Relaxed structures: Fm-3m NaCl(110) on C2/c Bi2Se3O10(110)

6 cells of NaCl(110) on 2 of Bi2Se3O10(110), with [1-1-1] along [1-12]; the film is strained by +4.6% and −4.2% in the plane and −0.9% along its normal. The learned potential PET-MAD placed the film on the substrate, for up to three pairs of terminations. DFT then relaxed up to 6 Å on each side of the interface, with the rest of the substrate held and the rest of the film rigid, and the same atoms of each slab alone.

The interface (24 Bi, 60 Cl, 60 Na, 120 O and 36 Se atoms), relaxed in r2SCAN+rVV10:
300
Lattice="4.9895 8.1587 0 -11.0677 8.1587 0 0 0 53.76" pbc="T T F"
O -1.883 3.97 7.144
O -4.922 12.128 7.144
Se -0.945 5.338 7.566
Se -3.984 13.496 7.566
O 0.618 4.829 7.762
O -2.421 12.988 7.762
O -4.752 4.721 8.422
O -7.791 12.88 8.422
Se -5.075 6.401 8.576
Se 2.954 6.401 8.576
O -9.153 8.04 8.917
O -1.125 8.04 8.917
O -6.527 8.93 8.915
O 1.502 8.93 8.915
Bi -3.015 3.434 9.02
O -3.564 6.994 9.008
Bi -6.054 11.593 9.02
O -6.603 15.153 9.008
O -1.405 5.194 9.304
O -4.445 13.353 9.304
Se -7.992 8.956 9.642
Se 0.036 8.956 9.642
O -8.399 10.561 9.649
O -0.371 10.561 9.649
O -0.912 2.332 9.7
O -3.951 10.491 9.7
O -5.968 6.279 10.062
O 2.061 6.279 10.062
Bi 1.12 4.25 10.217
Bi -1.919 12.408 10.217
Bi -2.169 6.79 10.733
Bi -5.208 14.948 10.733
O -3.29 4.762 11.021
O -6.329 12.921 11.021
O -8.043 8.4 11.202
O -0.014 8.4 11.202
Se -1.027 1.764 11.255
Se -4.066 9.923 11.255
O -3.909 8.288 11.381
O 4.119 8.288 11.381
O -2.549 2.007 11.838
O -0.056 5.457 11.804
O -5.588 10.165 11.838
O -3.095 13.616 11.804
O 0.163 2.527 12.078
O -5.617 4.169 12.125
O 2.411 4.169 12.125
O -2.877 10.686 12.078
Se -4.022 4.433 12.564
Bi -6.23 7.69 12.643
Bi 1.799 7.69 12.643
Se -7.061 12.592 12.564
O -4.122 6.107 13.082
O -7.161 14.266 13.082
Se -0.033 4.947 13.481
O -9.845 8.015 13.489
O -1.816 8.015 13.489
Se -3.072 13.106 13.481
O -1.692 5.171 13.796
O -7.426 9.191 13.805
O 0.603 9.191 13.805
O -4.731 13.33 13.796
O -7.301 6.347 14.112
O 0.728 6.347 14.112
Se -9.084 9.415 14.12
Se -1.056 9.415 14.12
O -4.996 8.256 14.519
O 3.033 8.256 14.519
Bi -2.931 6.66 14.936
Bi -5.97 14.819 14.936
Se -2.031 1.76 15.107
Se -5.07 9.919 15.107
O -3.677 4.234 15.449
O -6.716 12.392 15.449
O -0.372 1.884 15.473
O -3.411 10.043 15.473
O 1.613 3.772 15.684
O -1.426 11.931 15.684
O -9.01 8.916 15.812
O -0.981 8.916 15.812
Se -5.046 4.407 16.359
O -1.118 5.97 16.402
Se -8.085 12.566 16.359
O -4.157 14.129 16.402
O -5.132 6.05 16.558
O 2.897 6.05 16.558
O -5.831 9.608 16.611
O 2.198 9.608 16.611
Bi -6.946 7.642 16.859
Bi 1.083 7.642 16.859
Bi 0.867 1.933 17.348
Bi -2.172 10.092 17.348
O -0.946 3.525 17.65
O -3.287 8.125 17.596
O 4.742 8.125 17.596
O -3.985 11.684 17.65
Se -1.032 5.168 17.848
O -8 11.764 17.805
O 0.029 11.764 17.805
Se -4.071 13.326 17.848
O -8.136 8.818 18.395
O -0.108 8.818 18.395
O -7.691 5.803 18.523
O 0.337 5.803 18.523
O -5.706 7.691 18.734
O 2.323 7.691 18.734
O -2.401 5.341 18.759
O -5.44 13.5 18.759
Se -4.047 7.815 19.101
Se 3.981 7.815 19.101
Bi -3.147 2.915 19.271
Bi -6.186 11.073 19.271
O -1.083 1.319 19.689
O -4.122 9.478 19.689
O 1.223 3.228 20.096
Se -8.062 8.318 20.087
Se -0.033 8.318 20.087
O -1.816 11.387 20.096
O -4.387 4.404 20.411
O -9.72 8.542 20.403
O -1.692 8.542 20.403
O -7.426 12.563 20.411
Se -6.045 4.628 20.727
Se 1.983 4.628 20.727
O -7.301 9.718 20.718
O 0.728 9.718 20.718
O -1.956 3.468 21.125
O -4.996 11.627 21.125
Bi 0.13 1.838 21.572
Bi -2.9 10.033 21.551
Se -2.056 5.138 21.699
Se -5.111 13.31 21.678
O -0.423 5.372 22.095
O -3.491 13.479 22.136
O -3.603 7.731 22.212
O 4.383 7.682 22.231
O 2.003 4.081 22.386
O -1.018 12.264 22.387
O 1.725 7.106 22.47
O -6.281 7.298 22.471
O -9.139 9.151 23.005
O -1.093 9.333 23.084
O -5.987 13.01 23.104
O -2.804 4.838 23.205
Se 3.05 7.759 23.198
Se -4.921 7.89 23.198
Bi -7.045 10.939 23.334
O -5.032 9.532 23.41
O 2.866 9.377 23.468
Bi 0.999 10.916 23.5
Bi 0.866 5.219 23.944
O -0.258 3.238 24.034
Bi -7.11 5.442 23.965
O -8.934 6.863 24.528
Se -9.023 8.531 24.543
O -3.366 11.782 24.546
O 3.195 6.93 24.624
O -0.954 7.026 24.558
O -4.766 7.075 24.613
Se -1.089 8.683 24.627
O -8.502 11.863 24.803
O -5.068 4.177 24.867
O -7.57 9.127 25.046
O 0.322 9.353 25.203
O -5.931 11.481 25.187
O -2.663 3.233 25.325
O -10.315 8.852 25.467
O -2.418 9.031 25.47
Se -0.95 3.015 25.58
Bi -2.805 5.67 25.665
Se -4.339 11.155 25.775
Bi -6.063 13.998 25.875
O -0.782 4.675 26.063
O -6.728 5.201 26.482
Se -8.183 11.552 26.541
Se -0.602 12.147 26.554
O -4.518 12.412 26.928
O -7.805 13.212 26.9
O 1.332 3.307 27.109
O -4.249 4.764 27.316
Cl -1.873 6.817 27.991
Cl -5.67 15.202 28.137
Na 0.346 5.04 28.198
Na -3.249 13.71 28.211
Na -9.81 9.728 28.629
Cl -1.292 2.913 29.047
Na -4.338 6.707 28.993
Na -3.966 3.051 29.154
Na -4.584 11.028 29.224
Cl -1.827 11.307 29.184
Cl -6.809 7.261 29.318
Cl -7.216 10.98 29.26
Cl 1.185 5.157 30.845
Cl -4.255 9.007 30.995
Na -1.626 9.225 31.049
Cl 1.008 9.178 30.978
Na -7.2 13.09 30.955
Cl -4.49 13.098 30.978
Na -1.323 1.011 31.098
Na -1.42 4.879 31.115
Cl -4.076 5.001 31.065
Na -6.799 5.121 31.156
Cl -9.758 9.065 31.189
Na -7.052 9.091 31.18
Na 1.316 3.021 32.918
Cl 3.77 7.018 32.908
Cl -1.549 7.062 32.906
Na 1.115 7.069 32.885
Na -4.609 15.166 32.95
Cl -1.375 2.983 33.042
Na -4.221 7.068 33.009
Na -4.405 11.128 32.98
Na 0.937 11.111 33.024
Cl -7.077 11.155 33.029
Cl -1.73 11.157 33.023
Cl -6.899 7.054 33.081
Cl -4.139 5.017 34.949
Na -1.463 5.017 34.949
Cl 1.214 5.017 34.949
Cl -9.673 9.096 34.949
Na -6.997 9.096 34.949
Cl -4.32 9.096 34.949
Na -1.644 9.096 34.949
Cl 1.032 9.096 34.949
Na 3.708 9.096 34.949
Na -7.178 13.176 34.949
Cl -4.502 13.176 34.949
Na -1.826 13.176 34.949
Cl -1.372 2.977 36.894
Na 1.304 2.977 36.894
Cl -6.906 7.057 36.894
Na -4.23 7.057 36.894
Cl -1.553 7.057 36.894
Na 1.123 7.057 36.894
Cl 3.799 7.057 36.894
Cl -7.087 11.136 36.894
Na -4.411 11.136 36.894
Cl -1.735 11.136 36.894
Na 0.941 11.136 36.894
Na -4.592 15.215 36.894
Cl -4.139 5.017 38.84
Na -1.463 5.017 38.84
Cl 1.214 5.017 38.84
Cl -9.673 9.096 38.84
Na -6.997 9.096 38.84
Cl -4.32 9.096 38.84
Na -1.644 9.096 38.84
Cl 1.032 9.096 38.84
Na 3.708 9.096 38.84
Na -7.178 13.176 38.84
Cl -4.502 13.176 38.84
Na -1.826 13.176 38.84
Cl -1.372 2.977 40.785
Na 1.304 2.977 40.785
Cl -6.906 7.057 40.785
Na -4.23 7.057 40.785
Cl -1.553 7.057 40.785
Na 1.123 7.057 40.785
Cl 3.799 7.057 40.785
Cl -7.087 11.136 40.785
Na -4.411 11.136 40.785
Cl -1.735 11.136 40.785
Na 0.941 11.136 40.785
Na -4.592 15.215 40.785
Cl -4.139 5.016 42.747
Na -1.462 5.018 42.692
Cl 1.214 5.016 42.747
Cl -9.673 9.096 42.747
Na -6.996 9.097 42.692
Cl -4.32 9.096 42.747
Na -1.644 9.097 42.692
Cl 1.032 9.096 42.747
Na 3.709 9.097 42.692
Na -7.177 13.176 42.692
Cl -4.502 13.175 42.747
Na -1.825 13.176 42.692
Cl -1.373 2.978 44.642
Cl -6.907 7.057 44.642
Cl -1.554 7.057 44.642
Cl 3.798 7.057 44.642
Cl -7.088 11.136 44.642
Cl -1.736 11.136 44.642
Na 1.302 2.979 44.767
Na -4.231 7.058 44.767
Na 1.121 7.058 44.767
Na -4.413 11.138 44.767
Na 0.94 11.138 44.767
Na -4.594 15.217 44.767
Na -1.466 5.015 46.421
Na -7 9.095 46.421
Na -1.647 9.095 46.421
Na 3.705 9.095 46.421
Na -7.181 13.174 46.421
Na -1.829 13.174 46.421
Cl -4.139 5.017 46.649
Cl 1.213 5.017 46.649
Cl -9.673 9.096 46.649
Cl -4.321 9.096 46.649
Cl 1.031 9.096 46.649
Cl -4.502 13.175 46.649

The strained slab of Fm-3m NaCl(110) alone (60 Cl and 60 Na atoms), relaxed in r2SCAN+rVV10:
120
Lattice="4.9895 8.1587 0 -11.0677 8.1587 0 0 0 30.72" pbc="T T F"
Cl -1.367 2.947 6.576
Cl -6.904 7.025 6.575
Cl -1.549 7.023 6.574
Cl 3.802 7.027 6.578
Cl -7.081 11.108 6.573
Cl -1.727 11.108 6.576
Na 1.307 2.95 6.801
Na -4.231 7.014 6.8
Na 1.125 7.027 6.803
Na -4.406 11.11 6.803
Na 0.946 11.108 6.807
Na -4.594 15.187 6.805
Na -1.459 4.991 8.46
Na -6.99 9.069 8.455
Na -1.638 9.065 8.452
Na 3.715 9.071 8.46
Na -7.173 13.145 8.458
Na -1.824 13.149 8.46
Cl -4.137 4.994 8.587
Cl 1.216 4.991 8.586
Cl -9.668 9.072 8.586
Cl -4.315 9.07 8.582
Cl 1.036 9.069 8.584
Cl -4.499 13.149 8.587
Cl -1.369 2.952 10.487
Na 1.308 2.953 10.541
Cl -6.901 7.03 10.488
Na -4.225 7.036 10.542
Cl -1.548 7.03 10.488
Na 1.129 7.032 10.54
Cl 3.805 7.031 10.487
Cl -7.083 11.109 10.486
Na -4.407 11.109 10.539
Cl -1.731 11.108 10.487
Na 0.942 11.111 10.543
Na -4.587 15.193 10.543
Cl -4.133 4.991 12.447
Na -1.457 4.991 12.447
Cl 1.219 4.991 12.447
Cl -9.667 9.07 12.447
Na -6.991 9.07 12.447
Cl -4.315 9.07 12.447
Na -1.638 9.07 12.447
Cl 1.038 9.07 12.447
Na 3.714 9.07 12.447
Na -7.172 13.15 12.447
Cl -4.496 13.15 12.447
Na -1.82 13.15 12.447
Cl -1.366 2.951 14.392
Na 1.31 2.951 14.392
Cl -6.9 7.031 14.392
Na -4.224 7.031 14.392
Cl -1.548 7.031 14.392
Na 1.129 7.031 14.392
Cl 3.805 7.031 14.392
Cl -7.082 11.11 14.392
Na -4.405 11.11 14.392
Cl -1.729 11.11 14.392
Na 0.947 11.11 14.392
Na -4.587 15.189 14.392
Cl -4.133 4.991 16.338
Na -1.457 4.991 16.338
Cl 1.219 4.991 16.338
Cl -9.667 9.07 16.338
Na -6.991 9.07 16.338
Cl -4.315 9.07 16.338
Na -1.638 9.07 16.338
Cl 1.038 9.07 16.338
Na 3.714 9.07 16.338
Na -7.172 13.15 16.338
Cl -4.496 13.15 16.338
Na -1.82 13.15 16.338
Cl -1.366 2.951 18.283
Na 1.31 2.951 18.283
Cl -6.9 7.031 18.283
Na -4.224 7.031 18.283
Cl -1.548 7.031 18.283
Na 1.129 7.031 18.283
Cl 3.805 7.031 18.283
Cl -7.082 11.11 18.283
Na -4.405 11.11 18.283
Cl -1.729 11.11 18.283
Na 0.947 11.11 18.283
Na -4.587 15.189 18.283
Cl -4.133 4.99 20.245
Na -1.457 4.992 20.19
Cl 1.219 4.99 20.245
Cl -9.667 9.07 20.245
Na -6.99 9.071 20.19
Cl -4.315 9.07 20.245
Na -1.638 9.071 20.19
Cl 1.038 9.07 20.245
Na 3.714 9.071 20.19
Cl -4.496 13.149 20.245
Na -7.172 13.15 20.19
Na -1.819 13.15 20.19
Cl -1.367 2.952 22.14
Cl -6.901 7.031 22.14
Cl -1.549 7.031 22.14
Cl 3.804 7.031 22.14
Cl -7.083 11.11 22.14
Cl -1.73 11.11 22.14
Na 1.308 2.953 22.265
Na -4.226 7.032 22.265
Na 1.127 7.032 22.265
Na -4.407 11.112 22.265
Na 0.945 11.112 22.265
Na -4.589 15.191 22.265
Na -1.46 4.989 23.919
Na -6.994 9.069 23.919
Na -1.642 9.069 23.919
Na 3.711 9.069 23.919
Na -7.176 13.148 23.919
Na -1.823 13.148 23.919
Cl -4.134 4.991 24.147
Cl 1.218 4.991 24.147
Cl -9.668 9.07 24.147
Cl -4.315 9.07 24.147
Cl 1.037 9.07 24.147
Cl -4.497 13.149 24.147
